Relaxed structures from a DFT study of these cases:
- bis(ethylcyclopentadienyl)ruthenium adsorbed on a full inhibitor layer of 2,2,6,6-tetramethyl-3,5-heptanedione (enol) (bound by Hthd → C11H19O2* + ½ H2; 1.3 per nm²) on bare Cu(111)
- the reaction Ru(EtCp)2 → C14H17Ru* + H* (by C-H scission; Ru(EtCp)2 = bis(ethylcyclopentadienyl)ruthenium) at a full inhibitor layer of 2,2,6,6-tetramethyl-3,5-heptanedione (enol) (bound by Hthd → C11H19O2* + ½ H2; 1.3 per nm²) on bare Cu(111)
- bis(ethylcyclopentadienyl)ruthenium adsorbed on a full inhibitor layer of 2,2,6,6-tetramethyl-3,5-heptanedione (enol) (bound by Hthd → C11H19O2* + ½ H2; 1.3 per nm²), less one molecule per cell, on bare Cu(111)
- the reaction Ru(EtCp)2 → C14H17Ru* + H* (by C-H scission; Ru(EtCp)2 = bis(ethylcyclopentadienyl)ruthenium) at a full inhibitor layer of 2,2,6,6-tetramethyl-3,5-heptanedione (enol) (bound by Hthd → C11H19O2* + ½ H2; 1.3 per nm²), less one molecule per cell, on bare Cu(111)

They can include metastable forms and reference structures, such as a clean host or a free molecule. Learned potentials proposed many of the starting structures, and made any amorphous part.

A slab (C36Cu108H56O4Ru), relaxed in r2SCAN+rVV10 with the first 54 atoms held:
205
Lattice="13.0813 0 0 -6.5407 11.3288 0 0 0 30" pbc="T T F"
Cu 2.907 0 6
Cu 7.267 0 6
Cu 11.628 0 6
Cu 0.727 1.259 6
Cu 5.087 1.259 6
Cu 9.448 1.259 6
Cu -1.454 2.518 6
Cu 2.907 2.518 6
Cu 7.267 2.518 6
Cu 0.727 3.776 6
Cu 5.087 3.776 6
Cu 9.448 3.776 6
Cu -1.454 5.035 6
Cu 2.907 5.035 6
Cu 7.267 5.035 6
Cu -3.634 6.294 6
Cu 0.727 6.294 6
Cu 5.087 6.294 6
Cu -1.454 7.553 6
Cu 2.907 7.553 6
Cu 7.267 7.553 6
Cu -3.634 8.811 6
Cu 0.727 8.811 6
Cu 5.087 8.811 6
Cu -5.814 10.07 6
Cu -1.453 10.07 6
Cu 2.907 10.07 6
Cu 1.454 0 8.056
Cu 5.814 0 8.056
Cu 10.174 0 8.056
Cu -0.727 1.259 8.056
Cu 3.634 1.259 8.056
Cu 7.994 1.259 8.056
Cu 1.454 2.518 8.056
Cu 5.814 2.518 8.056
Cu 10.174 2.518 8.056
Cu -0.727 3.776 8.056
Cu 3.634 3.776 8.056
Cu 7.994 3.776 8.056
Cu -2.907 5.035 8.056
Cu 1.454 5.035 8.056
Cu 5.814 5.035 8.056
Cu -0.727 6.294 8.056
Cu 3.634 6.294 8.056
Cu 7.994 6.294 8.056
Cu -2.907 7.553 8.056
Cu 1.454 7.553 8.056
Cu 5.814 7.553 8.056
Cu -5.087 8.811 8.056
Cu -0.727 8.811 8.056
Cu 3.634 8.811 8.056
Cu -2.907 10.07 8.056
Cu 1.454 10.07 8.056
Cu 5.814 10.07 8.056
Cu 2.185 1.235 10.098
Cu 6.547 1.253 10.106
Cu 10.895 1.264 10.09
Cu -0.023 2.514 10.096
Cu 4.359 2.499 10.082
Cu 8.715 2.524 10.126
Cu 2.175 3.76 10.08
Cu 6.539 3.762 10.112
Cu 10.878 3.77 10.133
Cu -0.007 5.024 10.086
Cu 4.345 5.02 10.082
Cu 8.719 5.007 10.136
Cu -2.187 6.286 10.088
Cu 2.171 6.277 10.086
Cu 6.534 6.27 10.099
Cu -0.007 7.539 10.096
Cu 8.71 7.545 10.079
Cu 4.359 7.556 10.109
Cu -2.184 8.8 10.09
Cu 2.165 8.792 10.091
Cu 6.532 8.816 10.14
Cu 4.35 10.045 10.097
Cu -4.383 10.059 10.147
Cu -0.005 10.056 10.086
Cu -2.201 11.307 10.112
Cu 2.169 11.313 10.078
Cu 6.545 11.298 10.11
Cu 11.592 -0.001 12.067
Cu 5.085 1.238 12.118
Cu 9.42 1.187 12.087
Cu 0.722 1.28 12.072
Cu 2.9 2.52 12.113
Cu 0.744 3.787 12.114
Cu 5.042 3.755 12.099
Cu 2.89 5.024 12.135
Cu -1.422 5.079 12.107
Cu -3.617 6.299 12.125
Cu 0.728 6.284 12.144
Cu 5.059 6.26 12.105
Cu 2.872 7.52 12.126
Cu 7.287 7.497 12.101
Cu -3.602 8.751 12.106
Cu 0.716 8.786 12.144
Cu -1.437 10.037 12.123
Cu 2.866 10.041 12.116
Cu 0.709 11.288 12.143
Cu 2.95 0.006 12.197
Cu -1.42 2.494 12.161
Cu 7.231 2.45 12.171
Cu 9.449 3.783 12.231
Cu 7.229 5.051 12.165
Cu -1.44 7.545 12.153
Cu 5.021 8.755 12.188
Cu 7.263 10.042 12.243
O 7.884 3.687 13.849
O 10.683 3.192 13.857
O 6.035 9.357 13.877
O -4.608 10.667 13.891
H -0.165 1.769 14.327
H 3.605 9.679 14.407
H 3.283 1.476 14.464
H 5.311 3.274 14.525
H 5.743 4.983 14.613
H 4.592 7.259 14.57
H -2.074 10.607 14.646
H -0.126 4.102 14.948
H 11.691 0.66 14.951
C 10.487 3.024 15.109
C 8.036 3.542 15.111
C 6.157 9.391 15.147
C -0.687 1.445 15.235
C 5.583 4.084 15.211
C -4.723 10.565 15.158
H 0.251 6.537 15.266
C 2.995 1.413 15.518
C 3.704 9.686 15.498
H 2.058 1.958 15.641
C 4.743 7.425 15.642
H -0.121 9.168 15.565
C 9.25 3.215 15.723
C -2.321 10.58 15.713
C 7.309 9.876 15.783
H 3.727 10.728 15.83
H 0.049 1.01 15.908
C -1.375 2.617 15.931
H 4.73 4.264 15.87
H 2.813 9.212 15.909
H 6.398 1.586 16.042
C 6.818 3.72 16.025
C -0.403 3.804 15.965
H 5.607 6.843 15.961
C 4.946 8.912 15.953
H -2.335 9.54 16.04
C -3.654 11.285 15.984
H 3.766 1.919 16.101
C 0.565 7.12 16.12
H 3.856 7.056 16.165
C 0.358 8.519 16.284
H -1.523 11.091 16.256
H 0.51 3.511 16.491
H -0.826 4.67 16.476
H 7.429 5.752 16.541
C 6.56 2.395 16.76
H 9.214 3.086 16.792
H 7.305 9.867 16.858
C 7.12 4.832 17.043
H -3.424 7.973 17.128
C 1.272 6.645 17.266
H 10.67 1.336 17.361
H 7.394 2.115 17.405
C 11.353 2.189 17.356
H 5.666 2.489 17.383
H -2.68 5.419 17.406
H 1.582 5.626 17.445
C 0.932 8.929 17.532
C 5.108 9.085 17.463
H 1.859 10.835 17.547
C -3.938 11.276 17.486
H 6.223 5.047 17.63
H 1.676 0.476 17.725
H 7.915 4.549 17.734
H 5.267 10.132 17.735
H 0.12 10.875 17.712
H -0.815 1.892 17.878
H 10.9 2.997 17.931
Ru -0.634 7.462 17.93
C -2.823 7.582 17.936
H 5.936 8.491 17.858
H -4.006 10.264 17.887
H 3.42 0.456 18.004
H 4.191 8.747 17.952
C 1.012 10.335 18.038
C -2.427 6.219 18.088
C 1.504 7.758 18.133
C -2.303 8.316 19.047
H -0.687 4.216 19.089
H 2.014 7.719 19.084
H -2.425 9.373 19.229
C -1.655 6.097 19.29
C 1.164 10.452 19.548
H 7.724 0.17 19.856
C -1.106 4.84 19.882
C -1.593 7.4 19.88
H 2.093 9.992 19.891
H 10.069 3.804 20.005
H 0.336 9.956 20.057
H -0.277 5.093 20.548
C -2.17 4.056 20.653
H -1.085 7.641 20.804
H -1.764 3.126 21.056
H -2.562 4.646 21.483

A slab (C36Cu108H56O4Ru), relaxed in r2SCAN+rVV10 with the first 54 atoms held:
205
Lattice="13.0813 0 0 -6.5407 11.3288 0 0 0 30" pbc="T T F"
Cu 2.907 0 6
Cu 7.267 0 6
Cu 11.628 0 6
Cu 0.727 1.259 6
Cu 5.087 1.259 6
Cu 9.448 1.259 6
Cu -1.454 2.518 6
Cu 2.907 2.518 6
Cu 7.267 2.518 6
Cu 0.727 3.776 6
Cu 5.087 3.776 6
Cu 9.448 3.776 6
Cu -1.454 5.035 6
Cu 2.907 5.035 6
Cu 7.267 5.035 6
Cu -3.634 6.294 6
Cu 0.727 6.294 6
Cu 5.087 6.294 6
Cu -1.454 7.553 6
Cu 2.907 7.553 6
Cu 7.267 7.553 6
Cu -3.634 8.811 6
Cu 0.727 8.811 6
Cu 5.087 8.811 6
Cu -5.814 10.07 6
Cu -1.453 10.07 6
Cu 2.907 10.07 6
Cu 1.454 0 8.056
Cu 5.814 0 8.056
Cu 10.174 0 8.056
Cu -0.727 1.259 8.056
Cu 3.634 1.259 8.056
Cu 7.994 1.259 8.056
Cu 1.454 2.518 8.056
Cu 5.814 2.518 8.056
Cu 10.174 2.518 8.056
Cu -0.727 3.776 8.056
Cu 3.634 3.776 8.056
Cu 7.994 3.776 8.056
Cu -2.907 5.035 8.056
Cu 1.454 5.035 8.056
Cu 5.814 5.035 8.056
Cu -0.727 6.294 8.056
Cu 3.634 6.294 8.056
Cu 7.994 6.294 8.056
Cu -2.907 7.553 8.056
Cu 1.454 7.553 8.056
Cu 5.814 7.553 8.056
Cu -5.087 8.811 8.056
Cu -0.727 8.811 8.056
Cu 3.634 8.811 8.056
Cu -2.907 10.07 8.056
Cu 1.454 10.07 8.056
Cu 5.814 10.07 8.056
Cu 2.166 1.242 10.094
Cu 10.908 1.241 10.138
Cu 6.545 1.26 10.106
Cu -0.017 2.503 10.119
Cu 4.355 2.497 10.08
Cu 8.713 2.522 10.121
Cu 2.178 3.765 10.082
Cu 6.537 3.766 10.112
Cu 10.879 3.764 10.124
Cu -0.008 5.02 10.083
Cu 4.349 5.024 10.083
Cu 8.714 5.011 10.138
Cu -2.193 6.288 10.084
Cu 2.166 6.278 10.088
Cu 6.539 6.268 10.108
Cu -0.009 7.537 10.089
Cu 4.347 7.538 10.077
Cu 8.711 7.54 10.084
Cu -2.189 8.796 10.091
Cu 2.18 8.808 10.115
Cu 6.537 8.806 10.099
Cu -0.011 10.05 10.083
Cu -4.378 10.056 10.104
Cu 4.354 10.071 10.13
Cu -2.18 11.309 10.079
Cu 2.173 11.305 10.095
Cu 6.521 11.312 10.138
Cu 5.06 1.229 12.118
Cu 9.394 1.229 12.071
Cu 0.76 1.287 12.141
Cu 2.905 2.511 12.118
Cu 0.746 3.793 12.115
Cu 5.032 3.758 12.092
Cu 2.892 5.023 12.137
Cu -1.432 5.085 12.096
Cu -3.625 6.315 12.125
Cu 0.725 6.287 12.137
Cu 5.06 6.265 12.123
Cu -1.456 7.549 12.148
Cu 2.894 7.51 12.123
Cu 7.271 7.524 12.135
Cu 5.087 8.724 12.089
Cu -3.624 8.785 12.132
Cu 0.698 8.781 12.128
Cu -1.463 10.041 12.136
Cu -3.608 11.305 12.092
Cu 0.681 11.286 12.115
Cu 7.209 2.448 12.173
Cu -1.423 2.532 12.165
Cu 9.452 3.793 12.214
Cu 7.231 5.056 12.178
Cu 2.86 10.009 12.183
Cu 7.291 9.995 12.163
Cu 5.102 11.308 12.221
O 7.766 3.674 13.811
O -6.381 11.176 13.825
O 10.538 3.108 13.932
O 3.88 10.859 13.862
H -3.783 11.135 14.282
H 0.021 3.806 14.403
H 5.407 2.888 14.459
H 5.786 5.413 14.453
H 2.173 8.832 14.478
H 1.479 11.287 14.55
H 2.167 1.323 14.981
H -0.274 2.159 14.972
H -4.728 8.943 14.959
C 10.395 3.493 15.135
C 7.905 3.8 15.087
C 4.085 10.656 15.109
C 6.579 10.94 15.079
C 2.454 0.295 15.216
C -0.184 3.198 15.291
H -1.217 5.733 15.328
C 5.629 2.891 15.531
C 6.026 5.369 15.521
C 2.427 8.884 15.542
C 1.729 11.298 15.616
C 9.145 3.787 15.715
H 6.721 6.184 15.744
H 3.226 8.162 15.732
C 5.351 10.707 15.705
H 6.023 1.905 15.794
H 3.336 0.325 15.859
H 8.556 0.991 15.886
C 6.62 4.005 15.899
C 2.852 10.306 15.943
C -5.213 10.852 15.903
H 0.68 3.291 15.955
C -1.439 3.679 16.008
C -4.842 9.356 15.967
H 4.686 3.045 16.063
H 5.098 5.538 16.076
H 1.543 8.591 16.112
H 0.83 11.024 16.174
C -1.298 5.188 16.274
H -1.169 7.987 16.405
H 7.465 8.783 16.485
H -3.897 9.227 16.503
H 9.157 4.013 16.769
H -0.386 5.372 16.849
H -2.144 5.594 16.83
H 5.385 10.524 16.765
H -1.834 10.519 16.992
H 11.429 1.831 17.126
C 1.158 0.089 17.318
H 0.863 1.139 17.285
C -1.582 2.902 17.325
C -0.866 8.529 17.289
C 6.849 3.966 17.411
C 3.102 10.336 17.452
C -1.219 9.878 17.604
H 7.325 3.032 17.723
H 2.113 0.018 17.843
H 7.461 4.803 17.756
H 3.816 9.572 17.767
H 3.463 11.313 17.784
H -0.698 3.075 17.946
H 10.625 3.203 17.902
H 5.885 4.037 17.918
H -6.124 10.876 17.908
H 2.16 10.132 17.965
H 9.037 6.779 18.137
H 4.533 1.268 18.168
C -0.034 8.038 18.345
H 0.398 7.05 18.411
H -4.787 9.265 18.867
C -0.613 10.235 18.852
C -3.743 7.291 19.041
H 6.791 0.815 19.143
H -1.893 5.132 19.099
C 4.656 1.066 19.235
Ru -1.972 8.541 19.158
C 0.117 9.088 19.307
C -4.132 8.614 19.422
C 5.917 0.254 19.503
H 3.774 0.523 19.579
H 4.696 2.028 19.748
H 8.936 4.315 19.849
C -2.862 6.769 20.047
C -2.275 5.394 20.088
H 0.685 9.032 20.225
C 9.786 4.345 20.535
H 6.06 0.128 20.58
H 10.233 3.35 20.566
C -3.497 8.92 20.666
H -1.416 5.393 20.764
C -2.719 7.784 21.05
H -3.589 9.845 21.216
H 9.398 4.577 21.529
H -2.109 7.699 21.937

A slab (C36Cu108H56O4Ru), relaxed in r2SCAN+rVV10 with the first 54 atoms held:
205
Lattice="13.0813 0 0 -6.5407 11.3288 0 0 0 30" pbc="T T F"
Cu 2.907 0 6
Cu 7.267 0 6
Cu 11.628 0 6
Cu 0.727 1.259 6
Cu 5.087 1.259 6
Cu 9.448 1.259 6
Cu -1.454 2.518 6
Cu 2.907 2.518 6
Cu 7.267 2.518 6
Cu 0.727 3.776 6
Cu 5.087 3.776 6
Cu 9.448 3.776 6
Cu -1.454 5.035 6
Cu 2.907 5.035 6
Cu 7.267 5.035 6
Cu -3.634 6.294 6
Cu 0.727 6.294 6
Cu 5.087 6.294 6
Cu -1.454 7.553 6
Cu 2.907 7.553 6
Cu 7.267 7.553 6
Cu -3.634 8.811 6
Cu 0.727 8.811 6
Cu 5.087 8.811 6
Cu -5.814 10.07 6
Cu -1.453 10.07 6
Cu 2.907 10.07 6
Cu 1.454 0 8.056
Cu 5.814 0 8.056
Cu 10.174 0 8.056
Cu -0.727 1.259 8.056
Cu 3.634 1.259 8.056
Cu 7.994 1.259 8.056
Cu 1.454 2.518 8.056
Cu 5.814 2.518 8.056
Cu 10.174 2.518 8.056
Cu -0.727 3.776 8.056
Cu 3.634 3.776 8.056
Cu 7.994 3.776 8.056
Cu -2.907 5.035 8.056
Cu 1.454 5.035 8.056
Cu 5.814 5.035 8.056
Cu -0.727 6.294 8.056
Cu 3.634 6.294 8.056
Cu 7.994 6.294 8.056
Cu -2.907 7.553 8.056
Cu 1.454 7.553 8.056
Cu 5.814 7.553 8.056
Cu -5.087 8.811 8.056
Cu -0.727 8.811 8.056
Cu 3.634 8.811 8.056
Cu -2.907 10.07 8.056
Cu 1.454 10.07 8.056
Cu 5.814 10.07 8.056
Cu 2.172 1.242 10.068
Cu 6.523 1.245 10.077
Cu -0.035 2.509 10.116
Cu 4.348 2.503 10.076
Cu 8.716 2.492 10.093
Cu 10.907 3.742 10.129
Cu 2.176 3.774 10.103
Cu 6.541 3.775 10.094
Cu -0.011 5.021 10.083
Cu 4.35 5.028 10.111
Cu 8.709 5.022 10.091
Cu -2.181 6.276 10.078
Cu 2.17 6.273 10.094
Cu 6.526 6.28 10.116
Cu -0.013 7.542 10.083
Cu 4.361 7.526 10.089
Cu 8.72 7.537 10.091
Cu -2.188 8.801 10.117
Cu 2.177 8.826 10.095
Cu 6.559 8.811 10.109
Cu -4.36 10.057 10.1
Cu -0.046 10.057 10.118
Cu 4.347 10.074 10.1
Cu -2.185 11.305 10.107
Cu 2.179 11.317 10.11
Cu 6.53 11.3 10.131
Cu 10.901 1.26 10.151
Cu 2.907 0.033 12.126
Cu 5.068 1.247 12.12
Cu 0.736 1.284 12.078
Cu 9.395 1.262 12.149
Cu 2.895 2.506 12.101
Cu 7.248 2.475 12.114
Cu 5.089 3.706 12.083
Cu 9.448 3.745 12.099
Cu 0.715 3.775 12.118
Cu -1.45 5.021 12.126
Cu 7.287 4.971 12.141
Cu -3.6 6.26 12.09
Cu 0.697 6.284 12.112
Cu -1.459 7.52 12.142
Cu 2.87 7.559 12.063
Cu 7.289 7.552 12.119
Cu 0.69 8.788 12.096
Cu 5.102 8.78 12.056
Cu 0.68 11.312 12.091
Cu 5.117 11.315 12.149
Cu 2.864 5.004 12.17
Cu 5.098 6.294 12.163
Cu -3.629 8.746 12.174
Cu 2.875 10.034 12.177
Cu -5.741 10.056 12.217
Cu -1.544 10.044 12.292
Cu 11.622 2.501 12.359
O 4.127 5.557 13.82
O 3.799 11.042 13.822
O 6.96 5.951 13.896
H -0.697 9.94 13.991
H 6.433 10.45 13.981
H 1.874 9.229 14.205
H 4.309 8.44 14.332
Ru -3.551 10.127 14.331
O 11.623 2.392 14.443
H 8.261 3.433 14.374
H 9.611 5.461 14.35
H 1.437 5.339 14.459
H 2.623 3.244 14.629
C -5.753 10.395 14.606
H 1.453 1.2 14.743
H 5.411 1.179 14.712
C -1.392 10.258 14.806
H 2.247 6.794 14.992
C 1.55 0.181 15.091
C 4.318 5.316 15.062
C 6.81 5.475 15.072
C 3.818 11.01 15.121
H 9.096 6.891 15.231
H 7.41 8.24 15.152
C 5.39 0.281 15.321
C 1.906 5.816 15.325
C 9.282 5.822 15.333
C -5.303 9.243 15.312
C 1.878 9.481 15.274
C 4.255 8.604 15.417
H 1.249 10.362 15.419
C 8.22 3.552 15.465
C 11.443 1.926 15.593
H 0.245 3.86 15.597
C 2.863 3.469 15.676
C 5.568 5.265 15.672
H 7.381 2.96 15.832
H -1.29 4.649 15.809
C 8.062 5.043 15.827
H 1.421 8.649 15.808
H 5.259 8.822 15.785
C 3.294 9.737 15.784
C 10.842 0.691 15.924
H 3.764 2.911 15.941
H 9.143 3.135 15.862
C 3.075 4.981 15.875
H 3.928 7.674 15.878
H -1.33 8.309 15.932
H -2.965 5.685 16.022
C -1.276 9.389 15.975
H 1.136 5.966 16.079
C -4.198 11.051 16.192
H 2.048 3.118 16.306
C -0.543 4.041 16.32
C -4.414 9.656 16.36
C 5.573 0.221 16.682
H 5.577 4.971 16.708
H 3.01 0.327 16.788
C -1.126 2.734 16.815
H 0.751 1.608 16.869
H 10.789 0.499 16.981
H 5.694 2.308 17.058
C -1.04 10.168 17.079
H -0.138 4.61 17.16
H -3.79 7.813 17.239
C 7.89 5.226 17.344
C 3.231 9.804 17.313
H 10.092 3.679 17.444
C 3.24 5.252 17.375
C -0.043 1.92 17.541
C -4.052 8.828 17.545
C 5.79 1.371 17.615
H 7.957 1.354 17.571
H 7.461 6.202 17.576
H 3.539 6.283 17.576
H 2.817 8.863 17.682
H 2.578 10.608 17.658
C 10.857 3.022 17.845
H 7.247 4.459 17.779
H 3.97 4.585 17.839
H 8.854 5.164 17.849
H 4.22 9.928 17.762
H 2.283 5.074 17.87
H -0.455 1.02 18.001
H 6.945 8.402 18.032
H -3.179 9.251 18.039
H -0.925 9.812 18.097
H 10.369 2.116 18.208
C 7.153 1.323 18.31
H 0.398 2.533 18.333
H 5.003 1.388 18.381
C 7.844 8.792 18.517
H -1.774 3.524 18.706
H 7.263 0.402 18.886
H -5.47 9.797 18.877
H 7.284 2.165 18.994
H 8.067 8.162 19.38

A slab (C36Cu108H56O4Ru), relaxed in r2SCAN+rVV10 with the first 54 atoms held:
205
Lattice="13.0813 0 0 -6.5407 11.3288 0 0 0 30" pbc="T T F"
Cu 2.907 0 6
Cu 7.267 0 6
Cu 11.628 0 6
Cu 0.727 1.259 6
Cu 5.087 1.259 6
Cu 9.448 1.259 6
Cu -1.454 2.518 6
Cu 2.907 2.518 6
Cu 7.267 2.518 6
Cu 0.727 3.776 6
Cu 5.087 3.776 6
Cu 9.448 3.776 6
Cu -1.454 5.035 6
Cu 2.907 5.035 6
Cu 7.267 5.035 6
Cu -3.634 6.294 6
Cu 0.727 6.294 6
Cu 5.087 6.294 6
Cu -1.454 7.553 6
Cu 2.907 7.553 6
Cu 7.267 7.553 6
Cu -3.634 8.811 6
Cu 0.727 8.811 6
Cu 5.087 8.811 6
Cu -5.814 10.07 6
Cu -1.453 10.07 6
Cu 2.907 10.07 6
Cu 1.454 0 8.056
Cu 5.814 0 8.056
Cu 10.174 0 8.056
Cu -0.727 1.259 8.056
Cu 3.634 1.259 8.056
Cu 7.994 1.259 8.056
Cu 1.454 2.518 8.056
Cu 5.814 2.518 8.056
Cu 10.174 2.518 8.056
Cu -0.727 3.776 8.056
Cu 3.634 3.776 8.056
Cu 7.994 3.776 8.056
Cu -2.907 5.035 8.056
Cu 1.454 5.035 8.056
Cu 5.814 5.035 8.056
Cu -0.727 6.294 8.056
Cu 3.634 6.294 8.056
Cu 7.994 6.294 8.056
Cu -2.907 7.553 8.056
Cu 1.454 7.553 8.056
Cu 5.814 7.553 8.056
Cu -5.087 8.811 8.056
Cu -0.727 8.811 8.056
Cu 3.634 8.811 8.056
Cu -2.907 10.07 8.056
Cu 1.454 10.07 8.056
Cu 5.814 10.07 8.056
Cu 2.173 1.246 10.099
Cu 6.544 1.253 10.095
Cu 10.904 1.264 10.095
Cu -0.032 2.512 10.11
Cu 4.351 2.506 10.077
Cu 8.727 2.496 10.139
Cu 2.16 3.762 10.086
Cu 6.543 3.761 10.104
Cu -0.023 5.02 10.116
Cu 4.343 5.018 10.08
Cu 8.725 5.01 10.114
Cu -2.191 6.267 10.105
Cu 2.176 6.276 10.08
Cu 6.541 6.277 10.115
Cu -0.001 7.532 10.078
Cu 8.713 7.538 10.13
Cu 4.36 7.551 10.099
Cu -2.2 8.8 10.092
Cu 2.182 8.81 10.102
Cu 6.535 8.806 10.114
Cu -4.383 10.064 10.118
Cu 0.003 10.056 10.074
Cu 4.36 10.052 10.092
Cu -2.204 11.312 10.093
Cu 2.182 11.319 10.073
Cu 6.523 11.31 10.133
Cu 10.895 3.757 10.159
Cu 0.719 1.269 12.105
Cu 5.079 1.256 12.093
Cu 2.89 2.524 12.123
Cu 0.741 3.772 12.137
Cu 5.044 3.754 12.103
Cu 2.889 5.017 12.138
Cu 7.221 5.033 12.145
Cu 5.045 6.241 12.105
Cu 0.742 6.287 12.125
Cu 9.42 6.311 12.146
Cu 2.881 7.515 12.121
Cu 7.253 7.513 12.146
Cu -1.42 7.577 12.083
Cu -3.616 8.791 12.136
Cu 0.732 8.791 12.125
Cu -1.42 10.059 12.083
Cu 0.707 11.298 12.108
Cu 5.058 11.308 12.145
Cu 2.92 0.047 12.16
Cu 9.44 1.186 12.16
Cu 7.233 2.454 12.159
Cu 9.458 3.727 12.163
Cu -1.399 5.042 12.181
Cu 5.033 8.751 12.152
Cu 2.876 10.022 12.159
Cu 7.228 10.089 12.178
Cu -1.435 2.496 12.3
H 3.608 11.185 13.096
O 8.095 3.8 13.813
O -2.752 5.56 13.824
O 6.513 8.854 13.818
O -4.093 10.162 13.793
H 4.617 0.327 14.317
C 11.285 2.363 14.266
H 10.387 1.761 14.445
H 5.788 2.696 14.37
H 5.091 6.724 14.371
H -1.297 7.632 14.376
H 11.039 3.38 14.571
H -0.31 5.324 14.709
H 4.028 8.971 14.686
H -0.282 0.875 14.753
H 2.529 1.434 14.836
H 7.769 1.324 14.872
H -1.503 10.075 14.967
C -0.653 1.836 15.133
H 0.196 2.524 15.069
C 8.144 4.019 15.079
C -2.95 5.546 15.089
C 6.721 8.816 15.087
C -4.224 10.118 15.066
C -1.897 11.056 15.232
H 5.393 4.151 15.292
C 5.814 3.148 15.367
C 5.436 6.729 15.412
C -1.687 7.641 15.401
H -2.633 8.186 15.401
H 6.372 6.166 15.463
C 9.034 4.915 15.686
C 4.321 8.945 15.739
C -5.233 9.376 15.696
C -0.551 5.458 15.768
H 5.35 0.206 15.909
C 2.654 1.079 15.865
C 7.8 1.721 15.891
C 7.23 3.151 15.946
C -1.872 6.224 15.939
C 5.626 8.157 15.929
C -3.278 10.994 15.887
H 5.166 2.553 16.01
H 4.68 6.216 16.012
H -0.965 8.179 16.019
H 4.414 9.973 16.095
H 8.829 1.687 16.249
H 0.261 6.038 16.216
H -0.58 4.481 16.255
H 3.518 8.457 16.297
H 1.693 1.113 16.376
H 3.329 1.768 16.377
H 7.201 1.068 16.53
C 11.995 1.623 16.567
H 8.954 5.01 16.754
H -5.184 9.315 16.77
H 10.556 3.289 16.946
H 6.495 11.061 17.107
H 2.002 3.789 17.231
C 11.041 2.395 17.306
C -3.142 10.532 17.341
C 12.343 0.508 17.394
C 7.164 3.603 17.407
C -2.234 6.316 17.423
C 5.965 8.074 17.419
H -2.796 9.499 17.411
H 6.82 4.636 17.498
H -3.177 6.85 17.571
H 6.885 7.51 17.59
H -2.407 11.164 17.845
H 6.452 2.968 17.939
H 8.127 3.506 17.911
H -2.302 5.335 17.897
H -1.454 6.877 17.943
H 5.155 7.552 17.934
H 6.063 9.057 17.881
H -4.082 10.625 17.891
C 1.588 3.544 18.199
Ru -0.199 2.325 18.478
C 11.599 0.575 18.612
C 10.788 1.75 18.556
H 0.162 5.226 18.584
H 2.625 1.632 18.743
C 0.612 4.303 18.912
C 1.913 2.403 18.995
H 10.099 2.084 19.317
H 5.089 11.185 19.418
C 0.338 3.63 20.142
C 1.142 2.446 20.201
H 1.486 0.486 20.917
H -0.363 3.958 20.894
C 1.234 1.468 21.329
H 12.192 1.119 21.546
H 2.075 1.752 21.974
C -0.031 1.37 22.172
H -0.249 2.315 22.672
H 0.072 0.606 22.943
